Relaxed surfaces of Co3LiNi4Si14 (C2/m)

Miller indices refer to the conventional cell with roughly a = 12.0 Å, b = 5.4 Å, c = 8.5 Å, beta = 98.1°. A slab's termination, or an adsorbate's site, needn't be the most stable one. Unless it was free, the lattice is the bulk crystal's, which may come from another functional.

A (112) slab (12 Co, 4 Li, 16 Ni and 56 Si atoms), relaxed in r2SCAN with the first 36 atoms held:
88
Lattice="6.5647 0 0 -3.2672 13.3255 0 0 0 25.7595" pbc="T T F"
Si 0.037 7.599 10.839
Si -0.018 0.077 10.92
Si 3.265 1.883 10.903
Si 0.002 3.826 10.889
Si 3.269 5.708 10.924
Si 3.295 9.443 10.924
Si -0.062 11.414 10.951
Ni 4.351 3.776 11.643
Ni 1.087 1.925 11.722
Co 1.1 5.706 11.696
Ni 4.423 7.587 11.696
Co 1.085 9.513 11.682
Ni -2.252 11.439 11.669
Co 1.071 13.32 11.669
Si -1.109 5.624 12.445
Si 2.233 7.612 12.413
Si -1.125 9.583 12.441
Si -1.098 13.319 12.441
Si 5.435 1.876 12.476
Si 2.172 3.818 12.462
Si 2.134 11.428 12.526
Li -0.021 7.607 13.233
Si 4.389 3.787 13.94
Si 4.355 0.013 13.991
Si 1.056 1.896 14.026
Si 1.083 5.631 14.025
Si 1.067 9.59 14.021
Si -2.214 11.396 14.005
Si 4.29 7.602 14.053
Ni -1.129 13.29 14.745
Co 5.452 1.894 14.798
Ni 2.21 3.775 14.798
Co -1.127 5.701 14.784
Ni 2.1 7.627 14.771
Co -1.142 9.508 14.77
Ni 2.172 11.438 14.823
Li 1.09 1.909 6.627
Si 2.256 11.409 7.807
Si -1.084 5.678 7.935
Si 2.217 7.631 7.936
Si -1.107 9.512 7.929
Si 5.451 1.903 8.005
Si 2.168 3.86 7.962
Si -1.089 13.279 7.955
Ni -0.001 7.589 8.538
Co -0.003 0.009 8.606
Ni 3.23 1.914 8.559
Co -0.009 3.794 8.604
Ni 3.289 5.72 8.611
Co 3.298 9.515 8.633
Ni 0.058 11.403 8.582
Si 4.348 0.044 9.309
Si 4.369 3.801 9.318
Si 4.385 7.615 9.34
Si 1.088 9.454 9.32
Si -2.135 11.417 9.287
Si 1.066 1.909 9.399
Si 1.083 5.695 9.363
Li 2.187 11.416 10.179
Si 6.521 0.012 15.596
Si 3.243 1.796 15.574
Si 0.031 3.795 15.552
Si 3.228 5.783 15.572
Si 3.26 9.513 15.583
Si -0.049 11.392 15.593
Si -0.084 7.613 15.659
Li 4.333 3.795 16.293
Si 2.144 7.608 17.144
Si -1.125 9.522 17.115
Si -1.116 13.306 17.128
Si 5.438 1.841 17.166
Si 2.093 3.795 17.192
Si -1.124 5.753 17.162
Si 2.151 11.416 17.157
Co 3.232 5.705 17.848
Co -0.032 11.405 17.849
Co 3.231 1.896 17.851
Ni -0.09 3.798 17.907
Ni -0.035 7.621 17.942
Ni 3.246 9.508 17.885
Ni 3.258 13.301 17.91
Si 1.017 13.31 18.52
Si 1.073 1.883 18.556
Si 1.071 5.696 18.563
Si 4.312 7.589 18.557
Si 1.042 9.549 18.561
Si -2.185 11.408 18.553
Si 4.266 3.793 18.68

A (421) slab (18 Co, 6 Li, 24 Ni and 84 Si atoms), relaxed in r2SCAN:
132
Lattice="11.4083 0 0 -1.2828 12.5299 0 0 0 23.6587" pbc="T T F"
Li 8.228 7.141 5.632
Si 5.188 2.137 6.987
Si 2.348 3.137 6.996
Si 10.217 0.383 7.088
Co 3.165 0.874 7.133
Si 7.509 1.352 7.097
Ni 9.494 2.643 7.111
Si 0.04 4.02 7.108
Ni 4.405 4.422 7.13
Si 8.841 4.908 7.073
Si 6.374 5.758 7.094
Co 10.732 6.271 7.115
Si 3.715 6.727 7.072
Si 1.3 7.557 7.059
Co 5.721 7.995 7.136
Si 10.068 8.512 7.115
Si 7.632 9.354 7.12
Ni 0.645 9.846 7.056
Si 4.997 10.257 7.078
Si 2.635 11.149 7.059
Ni 6.927 11.628 7.083
Si -0.101 12.11 7.076
Si 4.474 0.36 8.892
Si 1.829 1.295 8.898
Si 10.791 2.228 8.929
Si 8.198 3.088 8.924
Si 3.095 4.977 8.945
Si 0.596 5.785 8.914
Si 9.514 6.733 8.934
Si 6.984 7.601 8.946
Si 4.441 8.456 8.918
Si 1.877 9.4 8.93
Si -0.613 10.248 8.875
Si 8.158 11.167 8.893
Li 3.79 2.669 8.957
Si 5.766 4.033 8.955
Ni 7.648 5.353 9.041
Ni 2.482 7.184 9.047
Si 5.683 12.092 8.963
Co 6.316 1.782 9.078
Co 1.257 3.554 9.09
Co 8.864 8.953 9.091
Ni 3.806 10.684 9.077
Ni 10.094 12.491 9.101
Ni 3.201 0.908 10.807
Ni 9.48 2.699 10.811
Co 4.423 4.467 10.825
Si 6.358 5.768 10.848
Co 0.621 9.852 10.829
Li 9.489 10.722 10.85
Si 10.092 0.491 10.937
Si 7.593 1.309 10.889
Si 5.117 2.238 10.949
Si -0.005 4.011 10.899
Si 8.864 4.924 10.922
Ni -0.634 6.23 10.862
Si 3.723 6.689 10.861
Si 1.254 7.622 10.929
Ni 5.66 8.001 10.863
Si 10.181 8.433 10.882
Si 7.515 9.351 10.883
Si 5.082 10.27 10.908
Si 2.502 11.175 10.89
Co 6.958 11.612 10.856
Si 0.049 12.105 10.926
Si 2.496 3.153 10.953
Si 1.93 1.308 12.706
Si 10.718 2.224 12.71
Si 5.742 3.97 12.722
Si 3.095 4.886 12.733
Si 1.89 9.369 12.73
Si 5.688 12.067 12.737
Si 4.431 0.45 12.76
Ni 6.355 1.762 12.848
Si 8.241 3.152 12.769
Co 7.594 5.379 12.803
Si 0.641 5.816 12.769
Li 5.063 6.269 12.809
Si 9.47 6.721 12.751
Co 2.522 7.139 12.83
Si 7.037 7.641 12.776
Si 4.371 8.558 12.777
Ni 8.891 8.99 12.795
Si -0.579 10.302 12.798
Ni 3.778 10.762 12.796
Si 8.194 11.223 12.811
Co -1.28 12.524 12.833
Ni 1.226 3.553 12.851
Co 3.169 0.908 14.569
Co 9.518 2.679 14.581
Ni 4.458 4.5 14.557
Ni 10.745 6.307 14.582
Co 5.687 8.038 14.568
Ni 0.662 9.807 14.612
Ni 6.904 11.639 14.617
Si 10.068 0.428 14.703
Si 7.636 1.373 14.734
Li 0.636 1.792 14.701
Si 5.044 2.233 14.729
Si 8.868 4.899 14.696
Si 1.266 7.591 14.729
Si 10.11 8.535 14.741
Si 7.568 9.39 14.712
Si 5.038 10.258 14.724
Si 2.548 11.206 14.745
Si 0.049 12.014 14.714
Si 2.597 3.166 14.761
Si -0.048 4.101 14.766
Si 6.393 5.824 14.766
Si 3.756 6.743 14.783
Ni 0.021 0.039 16.529
Ni 6.34 1.818 16.548
Co 1.262 3.587 16.526
Si 6.92 7.637 16.538
Si 4.483 8.479 16.544
Co 8.831 8.996 16.523
Co 3.82 10.72 16.543
Si 4.387 0.442 16.55
Si 8.326 3.109 16.562
Si 5.617 4.078 16.57
Si 3.244 4.881 16.583
Ni 7.625 5.363 16.576
Si 0.509 5.842 16.6
Si 9.555 6.734 16.581
Ni 2.499 7.145 16.602
Si 1.843 9.434 16.6
Si -0.571 10.264 16.587
Si 8.177 11.233 16.565
Si 5.71 12.083 16.585
Si 2.079 1.324 16.663
Si 10.646 2.324 16.672
Li 6.324 9.85 18.027

A (112) slab (24 Co, 8 Li, 32 Ni and 112 Si atoms), relaxed in r2SCAN:
176
Lattice="13.1295 0 0 -3.2672 13.3255 0 0 0 26.4664" pbc="T T F"
Li 1.09 1.906 6.575
Si 2.256 11.416 7.795
Si 8.811 11.414 7.796
Si 8.706 0.005 7.91
Si 5.51 1.905 7.947
Si 8.7 3.807 7.91
Si 2.177 3.857 7.927
Si -1.088 5.673 7.901
Si 5.485 5.675 7.904
Si 2.213 7.633 7.908
Si 8.775 7.626 7.903
Si -1.113 9.512 7.906
Si 5.451 9.521 7.901
Si -1.084 13.277 7.925
Si 12.012 1.903 7.966
Ni 3.248 1.911 8.514
Ni -0.006 7.589 8.515
Ni 6.562 7.598 8.515
Co 0.002 0.01 8.579
Ni 9.814 1.911 8.556
Co 0.002 3.796 8.574
Co 6.548 3.812 8.607
Ni 3.285 5.723 8.578
Ni 9.842 5.703 8.564
Co 3.292 9.51 8.613
Co 9.854 9.511 8.611
Ni 0.049 11.399 8.565
Ni 6.608 11.421 8.551
Co 3.28 13.32 8.606
Si 4.348 0.046 9.295
Si 10.914 0.041 9.296
Si 7.634 1.909 9.331
Si 4.368 3.797 9.295
Si 10.936 3.801 9.293
Si 1.082 5.696 9.341
Si 7.649 5.696 9.346
Si 4.385 7.612 9.319
Si 10.941 7.603 9.312
Si 1.085 9.457 9.307
Si 7.645 9.467 9.298
Si -2.145 11.417 9.271
Si 4.424 11.42 9.273
Si 1.075 1.91 9.364
Li 2.182 11.418 10.19
Li 8.747 11.415 10.193
Si 0.041 7.608 10.805
Si 6.611 7.606 10.803
Si -0.019 0.09 10.879
Si 6.547 0.091 10.887
Si 3.274 1.871 10.855
Si 9.836 1.871 10.869
Si 0.009 3.829 10.851
Si 6.578 3.827 10.865
Si 3.265 5.705 10.881
Si 9.826 5.702 10.872
Si 3.293 9.429 10.892
Si 9.854 9.425 10.89
Si -0.081 11.417 10.923
Si 6.481 11.418 10.913
Ni 4.347 3.772 11.617
Ni 10.92 3.776 11.614
Ni 1.093 1.925 11.69
Ni 7.659 1.923 11.691
Co 1.099 5.713 11.681
Co 7.669 5.715 11.694
Ni 4.426 7.579 11.677
Ni 10.987 7.575 11.671
Co 1.081 9.525 11.677
Co 7.644 9.527 11.669
Ni -2.267 11.439 11.652
Ni 4.302 11.436 11.658
Co 1.067 13.314 11.664
Co 7.638 13.31 11.665
Si 2.234 7.617 12.425
Si 8.798 7.621 12.428
Si 5.439 1.87 12.479
Si 12.002 1.871 12.478
Si 2.17 3.819 12.471
Si 8.74 3.817 12.47
Si -1.106 5.619 12.457
Si 5.458 5.616 12.452
Si -1.134 9.584 12.45
Si 5.434 9.585 12.457
Si -1.103 13.317 12.464
Si 5.464 13.317 12.462
Si 2.13 11.433 12.559
Si 8.692 11.429 12.562
Li -0.02 7.61 13.234
Li 6.543 7.605 13.233
Si 4.393 3.782 13.908
Si 10.96 3.786 13.904
Si 4.351 0.019 13.987
Si 10.918 0.018 13.988
Si 1.058 1.898 14.005
Si 7.626 1.897 14.003
Si 1.088 5.63 14.009
Si 7.656 5.631 14.016
Si 4.289 7.597 14.041
Si 10.854 7.594 14.038
Si 1.064 9.599 14.014
Si 7.629 9.596 14.01
Si -2.217 11.397 13.996
Si 4.353 11.395 13.995
Co 5.456 1.9 14.803
Co 12.014 1.904 14.802
Ni 2.221 3.778 14.809
Ni 8.79 3.776 14.815
Co -1.121 5.688 14.797
Co 5.441 5.69 14.79
Ni 2.096 7.635 14.789
Ni 8.665 7.639 14.796
Co -1.146 9.499 14.772
Co 5.424 9.502 14.785
Ni 2.176 11.443 14.849
Ni -1.136 13.291 14.775
Ni 5.43 13.29 14.777
Ni 8.732 11.438 14.852
Si 6.603 3.798 15.544
Si 6.516 0.018 15.611
Si 13.084 0.018 15.597
Si 3.242 1.798 15.58
Si 9.809 1.799 15.588
Si 0.041 3.797 15.553
Si 3.229 5.785 15.575
Si 9.798 5.79 15.576
Si 3.258 9.509 15.585
Si 9.826 9.513 15.594
Si -0.055 11.387 15.601
Si 6.514 11.385 15.615
Si -0.088 7.608 15.664
Si 6.482 7.606 15.662
Li 4.34 3.796 16.277
Li 10.905 3.799 16.273
Si 2.138 7.602 17.147
Si -1.127 9.518 17.12
Si 5.441 9.518 17.126
Si -1.111 13.305 17.135
Si 5.448 13.305 17.102
Si 5.442 1.843 17.171
Si 12.005 1.848 17.171
Si 2.099 3.794 17.193
Si 8.668 3.798 17.196
Si -1.122 5.748 17.168
Si 5.438 5.757 17.16
Si 8.711 7.611 17.154
Si 2.154 11.417 17.172
Si 8.716 11.414 17.174
Co 3.243 1.894 17.86
Co 9.788 1.879 17.888
Ni -0.086 3.793 17.915
Ni 6.474 3.815 17.901
Co 3.231 5.705 17.853
Co 9.798 5.704 17.856
Ni 3.238 9.492 17.888
Ni 9.81 9.512 17.903
Co -0.025 11.403 17.859
Co 6.521 11.418 17.892
Ni 9.838 13.303 17.91
Ni -0.039 7.617 17.951
Ni 6.529 7.626 17.951
Ni 3.275 13.304 17.953
Si 7.607 1.938 18.542
Si 4.346 11.358 18.539
Si 1.013 13.31 18.52
Si 7.64 13.311 18.5
Si 1.084 1.884 18.557
Si 1.072 5.693 18.566
Si 7.636 5.702 18.56
Si 4.31 7.581 18.558
Si 10.877 7.589 18.563
Si 1.037 9.539 18.563
Si 7.611 9.541 18.565
Si -2.177 11.408 18.557
Si 4.267 3.799 18.672
Si 10.841 3.801 18.671
Li 5.432 13.309 19.892
